Relaxed surfaces of ScNi3H (P63/mmc)

Miller indices refer to the conventional cell with roughly a = 5.3 Å, c = 4.3 Å. A slab's termination, or an adsorbate's site, needn't be the most stable one. Unless it was free, the lattice is the bulk crystal's, which may come from another functional.

A (0001) slab (6 H, 18 Ni and 6 Sc atoms), relaxed in r2SCAN:
30
Lattice="5.2747 0 0 -2.6374 4.568 0 0 0 25.7531" pbc="T T F"
H 0 3.045 6.748
Sc 2.637 1.523 7.446
Ni 0 1.548 7.577
Ni -1.297 3.794 7.577
Ni 1.297 3.794 7.577
Ni 1.205 0.696 9.607
Ni 4.069 0.696 9.607
H 2.637 1.523 9.602
Ni 2.637 3.176 9.607
Sc 0 3.045 9.678
Ni 0 1.383 11.8
Sc 2.637 1.523 11.766
H 0 3.045 11.837
Ni -1.439 3.876 11.8
Ni 1.439 3.876 11.8
H 2.637 1.523 13.916
Ni 1.198 0.692 13.953
Ni 4.077 0.692 13.953
Sc 0 3.045 13.988
Ni 2.637 3.185 13.953
Ni 0 1.392 16.146
Sc 2.637 1.523 16.075
Ni -1.432 3.872 16.146
Ni 1.432 3.872 16.146
H 0 3.045 16.151
Ni 1.34 0.774 18.176
Ni 3.934 0.774 18.176
Ni 2.637 3.02 18.176
Sc 0 3.045 18.307
H 2.637 1.523 19.005

A (10-10) slab (6 H, 18 Ni and 6 Sc atoms), relaxed in r2SCAN:
30
Lattice="4.3412 0 0 0 5.2747 0 0 0 27.0814" pbc="T T F"
H 3.256 2.637 7.333
Sc 1.085 2.637 7.513
Ni 1.085 0 7.715
Ni 3.256 1.207 8.205
Ni 3.256 4.068 8.205
Ni 1.085 1.225 9.693
Ni 1.085 4.049 9.693
Ni 3.256 0 10.325
H 1.085 2.637 10.529
Sc 3.256 2.637 10.46
Sc 1.085 0 12.039
H 3.256 0 11.988
Ni 1.085 2.637 12.172
Ni 3.256 1.436 12.836
Ni 3.256 3.839 12.836
Ni 1.085 1.436 14.245
Ni 1.085 3.839 14.245
Ni 3.256 2.637 14.91
Sc 3.256 0 15.043
H 1.085 0 15.093
Sc 1.085 2.637 16.622
H 3.256 2.637 16.553
Ni 1.085 0 16.757
Ni 3.256 1.225 17.389
Ni 3.256 4.049 17.389
Ni 1.085 1.207 18.877
Ni 1.085 4.068 18.877
Ni 3.256 0 19.367
Sc 3.256 2.637 19.568
H 1.085 2.637 19.749

A (11-20) slab (8 H, 24 Ni and 8 Sc atoms), relaxed in r2SCAN:
40
Lattice="4.3412 0 0 0 9.1361 0 0 0 25.209" pbc="T T F"
Ni 3.256 3.987 7.664
Ni 1.085 5.149 7.664
H 1.085 1.449 8.478
H 3.256 7.687 8.478
Sc 3.256 1.589 8.681
Ni 1.085 3.085 8.717
Ni 3.256 6.051 8.717
Sc 1.085 7.547 8.681
Ni 1.085 0.709 9.974
Ni 3.256 3.859 9.954
Ni 1.085 5.277 9.954
Ni 3.256 8.427 9.974
Ni 3.256 1.361 11.214
Ni 1.085 7.775 11.214
Sc 1.085 3.013 11.334
Sc 3.256 6.123 11.334
H 3.256 3.016 11.38
H 1.085 6.12 11.38
Ni 1.085 0.671 12.438
Ni 3.256 8.466 12.438
Ni 3.256 3.898 12.771
Ni 1.085 5.239 12.771
H 1.085 1.552 13.829
H 3.256 7.584 13.829
Sc 3.256 1.555 13.875
Sc 1.085 7.581 13.875
Ni 1.085 3.207 13.995
Ni 3.256 5.929 13.995
Ni 3.256 3.859 15.235
Ni 1.085 5.277 15.235
Ni 1.085 0.709 15.255
Ni 3.256 8.427 15.255
Ni 3.256 1.483 16.492
Sc 1.085 2.979 16.528
Sc 3.256 6.157 16.528
Ni 1.085 7.653 16.492
H 3.256 3.119 16.731
H 1.085 6.017 16.731
Ni 1.085 0.581 17.544
Ni 3.256 8.555 17.544

A (10-13) slab (16 H, 48 Ni and 16 Sc atoms), relaxed in r2SCAN:
80
Lattice="5.2747 0 0 2.6374 14.3753 0 0 0 25.79" pbc="T T F"
H 2.637 0.802 7.297
H 2.637 7.427 7.499
Sc 5.275 2.57 7.625
Ni 2.637 2.448 7.785
Ni 3.922 8.319 8.18
Ni 6.628 8.319 8.18
Ni 1.315 0.426 8.318
Ni 3.96 0.426 8.318
Sc 5.275 6.22 8.622
H 2.637 11.019 8.571
Ni 2.637 6.204 8.685
Sc 5.275 12.571 8.822
Ni 2.637 12.653 8.975
Ni 1.446 4.083 9.242
Ni 3.829 4.083 9.242
Ni 3.952 10.463 9.499
Ni 6.597 10.463 9.499
H 5.275 3.277 9.572
Ni 5.275 1.658 10.07
Sc 2.637 1.803 10.124
Ni 5.275 8.52 10.195
Sc 2.637 8.263 10.337
H 5.275 6.881 10.682
Ni 3.847 14.031 10.685
Ni 6.702 14.031 10.685
Ni 1.415 6.003 10.941
Ni 3.86 6.003 10.941
H 5.275 13.237 10.907
Ni 5.275 11.647 11.362
Sc 2.637 11.799 11.393
Sc 5.275 3.89 11.597
Ni 2.637 4.038 11.603
Ni 4.078 9.705 12.093
Ni 6.472 9.705 12.093
H 2.637 2.468 12.151
Ni 1.199 1.646 12.364
Ni 4.075 1.646 12.364
H 2.637 8.912 12.36
Ni 2.637 7.309 12.832
Sc 5.275 7.461 12.787
Sc 5.275 13.891 13.003
Ni 2.637 14.043 12.959
Ni 1.438 5.331 13.426
Ni 3.837 5.331 13.426
H 2.637 12.44 13.43
H 5.275 4.509 13.639
Ni 4.078 11.648 13.697
Ni 6.472 11.648 13.697
Ni 5.275 2.939 14.187
Sc 2.637 3.087 14.193
Sc 2.637 9.554 14.397
Ni 5.275 9.705 14.428
Ni 1.222 0.974 14.85
Ni 4.052 0.974 14.85
H 5.275 8.115 14.883
H 2.637 0.096 15.108
Ni 1.427 7.321 15.105
Ni 3.847 7.321 15.105
Sc 2.637 13.089 15.453
Ni 5.275 12.832 15.595
Sc 5.275 5.174 15.666
Ni 2.637 5.319 15.72
H 2.637 3.7 16.218
Ni 3.952 10.889 16.291
Ni 6.597 10.889 16.291
Ni 1.192 2.893 16.548
Ni 4.083 2.893 16.548
Ni 2.637 8.699 16.815
Sc 5.275 8.781 16.968
Ni 5.275 0.773 17.105
Sc 2.637 0.757 17.169
H 2.637 10.333 17.219
Ni 1.323 6.551 17.472
Ni 3.952 6.551 17.472
Ni 3.922 13.033 17.61
Ni 6.628 13.033 17.61
Ni 5.275 4.529 18.005
Sc 2.637 4.407 18.165
H 2.637 13.925 18.291
H 5.275 6.175 18.493
